Relaxed structures: Pnma GdGaO3(100) on Ia-3 Gd2O3(110)

2 cells of GdGaO3(100) on 1 of Gd2O3(110), with [01-1] along [1-1-1]; the film is strained by +1.4% and +0.0% in the plane and −0.3% along its normal. The learned potential PET-MAD placed the film on the substrate, for up to three pairs of terminations. DFT then relaxed up to 6 Å on each side of the interface, with the rest of the substrate held and the rest of the film rigid, and the same atoms of each slab alone.

The strained slab of Pnma GdGaO3(100) alone (28 Ga, 28 Gd and 84 O atoms), relaxed in r2SCAN+rVV10:
140
Lattice="9.281 0 0 -3.0936 8.7502 0 0 0 32" pbc="T T F"
O 4.859 0.154 6.863
O 1.534 2.502 6.861
O -1.329 4.529 6.863
O 4.628 6.877 6.861
O 8.067 1.655 7.501
Gd 3.643 1.96 7.535
O 1.88 6.03 7.501
Gd 6.737 6.336 7.535
O 2.359 0.144 7.806
Ga 0.615 1.173 7.821
Ga 7.004 3.219 7.823
O 5.453 4.519 7.806
Ga 3.709 5.548 7.821
Ga 0.817 7.594 7.823
Gd 0.621 4.247 7.949
Gd 3.715 8.623 7.949
O 5.631 2.125 8.809
O 3.135 3.89 8.806
O -0.556 6.5 8.809
O 6.229 8.265 8.806
O 0.949 2.059 9.483
O 7.729 3.831 9.486
O 4.043 6.434 9.483
O 1.541 8.206 9.486
Gd 5.207 4.174 10.122
Gd -0.98 8.549 10.122
O 7.144 0.348 10.273
O 0.957 4.723 10.273
Ga 5.317 0.992 10.476
O 3.441 1.674 10.548
Ga 2.171 3.213 10.478
Ga -0.871 5.368 10.476
O 6.535 6.049 10.548
Ga 5.265 7.588 10.478
Gd 8.416 2.149 10.857
Gd 2.229 6.524 10.857
O 5.875 2.528 11.612
O 3.435 4.241 11.613
O -0.313 6.903 11.612
O -2.753 8.616 11.613
O 1.203 2.552 12.122
O -1.177 4.257 12.133
O 4.297 6.927 12.122
O 1.917 8.632 12.133
Gd 3.789 2.158 12.9
Gd 6.882 6.533 12.9
O 8.041 1.601 13.068
O 1.854 5.976 13.068
Ga 0.638 0.988 13.245
Ga 6.825 3.175 13.245
Ga 3.732 5.363 13.245
Ga 0.638 7.55 13.245
O 2.516 0.373 13.419
O 5.609 4.748 13.419
Gd 0.579 4.191 13.587
Gd 3.673 8.566 13.587
O 5.544 2.092 14.355
O 3.166 3.796 14.365
O -0.643 6.467 14.355
O 6.26 8.171 14.365
O 0.903 2.093 14.887
O 7.805 3.796 14.88
O 3.996 6.468 14.887
O 1.618 8.171 14.88
Gd 5.22 4.19 15.656
Gd -0.967 8.565 15.656
O 7.156 0.373 15.823
O 0.969 4.748 15.823
Ga 5.278 0.987 16
Ga 2.184 3.174 15.999
Ga -0.909 5.362 16
Ga 5.278 7.549 15.999
O 3.4 1.599 16.176
O 6.494 5.974 16.176
Gd 8.428 2.157 16.343
Gd 2.241 6.532 16.343
O 5.844 2.552 17.12
O 3.465 4.256 17.113
O -0.343 6.927 17.12
O -2.722 8.631 17.113
O 1.203 2.552 17.633
O -1.177 4.257 17.644
O 4.297 6.927 17.633
O 1.917 8.632 17.644
Gd 3.789 2.158 18.411
Gd 6.882 6.533 18.411
O 8.041 1.601 18.579
O 1.854 5.976 18.579
Ga 0.638 0.988 18.756
Ga 6.825 3.175 18.756
Ga 3.732 5.363 18.756
Ga 0.638 7.55 18.756
O 2.516 0.373 18.93
O 5.609 4.748 18.93
Gd 0.579 4.191 19.099
Gd 3.673 8.566 19.099
O 5.544 2.092 19.866
O 3.166 3.796 19.877
O -0.643 6.467 19.866
O 6.26 8.171 19.877
O 0.922 2.125 20.378
O 7.792 3.814 20.381
O 4.015 6.5 20.378
O 1.605 8.189 20.381
Gd 5.234 4.2 21.118
Gd -0.954 8.575 21.118
O 7.139 0.334 21.407
O 0.951 4.71 21.407
Ga 5.245 0.989 21.521
Ga 2.201 3.147 21.52
Ga -0.942 5.364 21.521
Ga 5.295 7.522 21.52
O 3.395 1.604 21.733
O 6.489 5.979 21.733
Gd 8.455 2.193 21.867
Gd 2.268 6.568 21.867
O 5.908 2.558 22.483
O 3.459 4.295 22.484
O -0.279 6.933 22.483
O -2.728 8.671 22.484
O 1.227 2.493 23.183
O -1.23 4.227 23.18
O 4.32 6.868 23.183
O 1.863 8.602 23.18
Gd 3.745 2.098 24.035
Gd 6.839 6.473 24.035
O 8.18 1.808 24.133
Ga 6.639 3.138 24.148
O 1.992 6.183 24.133
Ga 0.452 7.513 24.148
Ga 0.669 0.798 24.151
Ga 3.762 5.173 24.151
Gd 6.927 0.032 24.43
Gd 0.739 4.407 24.43
O 2.509 0.347 24.508
O 5.602 4.722 24.508
O 5.686 1.811 25.095
O 2.829 3.833 25.097
O -0.501 6.186 25.095
O 5.923 8.208 25.097

The interface (28 Ga, 68 Gd and 144 O atoms), relaxed in r2SCAN+rVV10:
240
Lattice="9.281 0 0 -3.0936 8.7502 0 0 0 50.4" pbc="T T F"
O 0.876 4.303 6.533
O 3.855 2.333 6.599
Gd 4.344 0.209 6.732
O 6.716 5.975 6.764
O 2.48 7.079 6.813
Gd 1.564 2.264 6.907
Gd 4.66 6.597 6.922
O 2.286 0.023 7.134
O -0.645 2.017 7.104
Gd -1.237 4.229 7.069
Gd 1.751 5.41 8.226
O 5.312 7.934 8.44
O 5.322 0.85 8.515
O 4.087 5.288 8.504
Gd -1.749 7.345 8.517
Gd 4.469 3.035 8.608
O 6.683 3.417 8.738
Gd 7.563 1.28 8.839
O 2.132 3.162 8.807
O -0.466 5.474 8.752
O 2.097 6.539 10.231
O -0.739 8.64 10.151
Gd 4.433 6.73 10.277
O -0.471 2.337 10.409
Gd 4.632 0 10.502
Gd -1.538 4.38 10.49
O 6.663 6.421 10.55
Gd 1.75 2.035 10.716
O 4.095 2.215 10.725
O 6.93 0.077 10.808
Gd -1.353 7.519 12.09
O 6.676 3.268 12.162
O 4.104 5.64 12.175
Gd 7.928 1.368 12.328
O -0.489 5.319 12.256
Gd 1.741 5.743 12.328
O 2.084 3.5 12.399
O 0.856 0.821 12.494
O 0.856 7.937 12.481
Gd 4.447 3.418 12.565
O 3.95 8.743 13.903
Gd 7.54 4.512 13.985
O -2.355 6.801 13.997
O 3.833 1.873 14.128
Gd 1.547 2.188 14.222
Gd 4.641 6.563 14.222
O -0.739 2.502 14.317
O 2.355 6.324 14.447
O 5.331 4.383 14.542
Gd 1.741 8.613 14.46
Gd 7.928 0.957 15.879
O 1.01 0.875 16.045
O 2.238 3.554 15.951
O -0.856 5.189 15.963
Gd 4.447 3.007 16.117
Gd -1.741 7.382 16.117
O 0.489 7.807 16.188
O 5.699 1.107 16.283
O 5.177 7.485 16.27
Gd 1.353 5.606 16.354
O 5.448 4.3 17.692
O 8.271 2.14 17.786
Gd 1.353 2.325 17.774
O 2.605 6.7 17.917
Gd 4.641 0 18.011
Gd -1.547 4.375 18.011
O 3.582 2.05 18.106
Gd 4.835 6.426 18.249
O -2.083 6.61 18.236
O 0.739 4.45 18.331
Gd 4.837 3.137 19.664
O 1.023 1.287 19.759
O 0.48 7.681 19.766
O 5.698 0.93 19.882
Gd 7.938 1.377 19.873
Gd 1.726 5.748 19.907
O 5.182 7.892 19.905
O 3.902 5.173 20.005
O 7.049 3.566 20.051
Gd -1.771 7.818 20.094
O 3.799 2.361 21.529
Gd 4.394 0.118 21.591
O 0.896 4.38 21.551
O 6.924 6.225 21.628
Gd 4.589 6.528 21.761
Gd 1.536 2.2 21.868
O 2.328 6.932 21.883
O 8.577 1.976 21.95
O 2.218 0.013 22.136
Gd -1.367 4.229 22.073
O 5.342 7.981 23.246
O 3.966 5.152 23.305
Gd 1.765 5.292 23.449
O 6.64 3.243 23.523
Gd -1.87 7.401 23.487
Gd 7.365 1.094 23.603
Gd 4.438 3.093 23.573
O -0.589 5.562 23.949
O 5.16 0.771 23.962
O 2.051 3.042 23.995
O 7.649 0.732 25.744
O 1.614 5.258 25.715
O -1.914 7.476 25.728
O 4.317 3.11 25.82
Gd -0.65 5.584 26.188
Gd 5.363 1.088 26.267
O 0.956 1.37 26.4
Gd 2.177 3.192 26.422
O 4.258 5.94 26.499
O 0.575 7.455 26.701
Ga 8.466 2.068 26.806
O 6.701 2.917 26.817
Ga 5.295 4.368 26.831
Ga 2.464 6.448 26.839
Ga -0.919 8.712 26.794
Gd 5.469 7.734 26.951
O -0.095 3.712 27.51
O 3.501 1.112 27.662
O 6.698 5.463 27.661
O 2.967 8.107 27.681
O 8.217 1.11 28.409
O 1.985 5.626 28.443
O -1.695 8.098 28.397
O 4.627 3.768 28.481
O 2.001 2.872 29.073
Gd 6.982 3.348 29.073
Gd 0.827 7.742 29.051
O 5.097 7.202 29.195
Ga 3.817 2.229 29.325
Ga 0.808 4.362 29.327
Ga 6.947 6.543 29.384
Ga 3.88 8.738 29.414
O 5.691 1.494 29.517
O -0.469 5.882 29.508
Gd 0.765 1.07 29.774
Gd 3.809 5.403 29.787
O 3.237 0.677 30.487
O -0.45 3.299 30.471
O 6.38 5.034 30.526
O 2.612 7.701 30.52
O 7.945 0.637 31.031
O 4.137 3.307 31.042
O 1.758 5.012 31.031
O -2.05 7.682 31.042
Gd 5.359 1.031 31.809
Gd -0.828 5.406 31.809
O 1.107 1.588 31.977
O 4.2 5.963 31.977
Ga 2.323 0.014 32.154
Ga -0.771 2.201 32.154
Ga 5.416 4.389 32.154
Ga 2.322 6.576 32.154
O 6.632 2.817 32.328
O 0.445 7.192 32.328
Gd 2.382 3.373 32.496
Gd 5.475 7.748 32.496
O 3.604 1.097 33.264
O -0.206 3.768 33.274
O 6.697 5.473 33.264
O 2.888 8.143 33.274
O 8.245 1.096 33.796
O 4.437 3.768 33.788
O 2.058 5.471 33.796
O -1.751 8.143 33.788
Gd 7.021 3.374 34.565
Gd 0.834 7.749 34.565
O 1.992 2.816 34.733
O 5.085 7.191 34.733
Ga 6.963 0.015 34.908
Ga 3.87 2.203 34.909
Ga 0.776 4.39 34.908
Ga -2.318 6.578 34.909
O 5.748 1.59 35.085
O -0.44 5.965 35.085
Gd 0.72 1.032 35.252
Gd 3.813 5.408 35.252
O 3.304 0.637 36.029
O -0.504 3.308 36.022
O 6.397 5.012 36.029
O 2.589 7.683 36.022
O 7.945 0.637 36.542
O 1.758 5.012 36.542
O 4.137 3.307 36.553
O -2.05 7.682 36.553
Gd 5.359 1.031 37.32
Gd -0.828 5.406 37.32
O 1.107 1.588 37.488
O 4.2 5.963 37.488
Ga 2.323 0.014 37.665
Ga -0.771 2.201 37.665
Ga 5.416 4.389 37.665
Ga 2.322 6.576 37.665
O 6.632 2.817 37.839
O 0.445 7.192 37.839
Gd 2.382 3.373 38.007
Gd 5.475 7.748 38.007
O 3.604 1.097 38.775
O -0.206 3.768 38.786
O 6.697 5.473 38.775
O 2.888 8.143 38.786
O 8.226 1.064 39.286
O 4.449 3.75 39.29
O 2.039 5.439 39.286
O -1.738 8.125 39.29
Gd 7.008 3.364 40.027
Gd 0.821 7.739 40.027
O 2.009 2.855 40.316
O 5.103 7.23 40.316
Ga 6.947 0.042 40.429
Ga 3.903 2.2 40.43
Ga 0.759 4.418 40.429
Ga -2.284 6.575 40.43
O 5.753 1.585 40.642
O -0.435 5.96 40.642
Gd 0.693 0.996 40.776
Gd 3.786 5.371 40.776
O 3.24 0.631 41.392
O -0.499 3.269 41.393
O 6.333 5.006 41.392
O 2.595 7.644 41.393
O 7.921 0.697 42.091
O 4.191 3.337 42.089
O 1.734 5.072 42.091
O -1.996 7.712 42.089
Gd 5.403 1.091 42.944
Gd -0.784 5.466 42.944
O 0.968 1.382 43.042
O 4.062 5.757 43.042
Ga 2.509 0.051 43.057
Ga -0.802 2.391 43.06
Ga 5.602 4.426 43.057
Ga 2.292 6.766 43.06
Gd 2.221 3.158 43.339
Gd 5.315 7.533 43.339
O 6.639 2.842 43.417
O 0.452 7.217 43.417
O 3.462 1.378 44.004
O 0.131 3.732 44.006
O 6.556 5.753 44.004
O 3.225 8.107 44.006
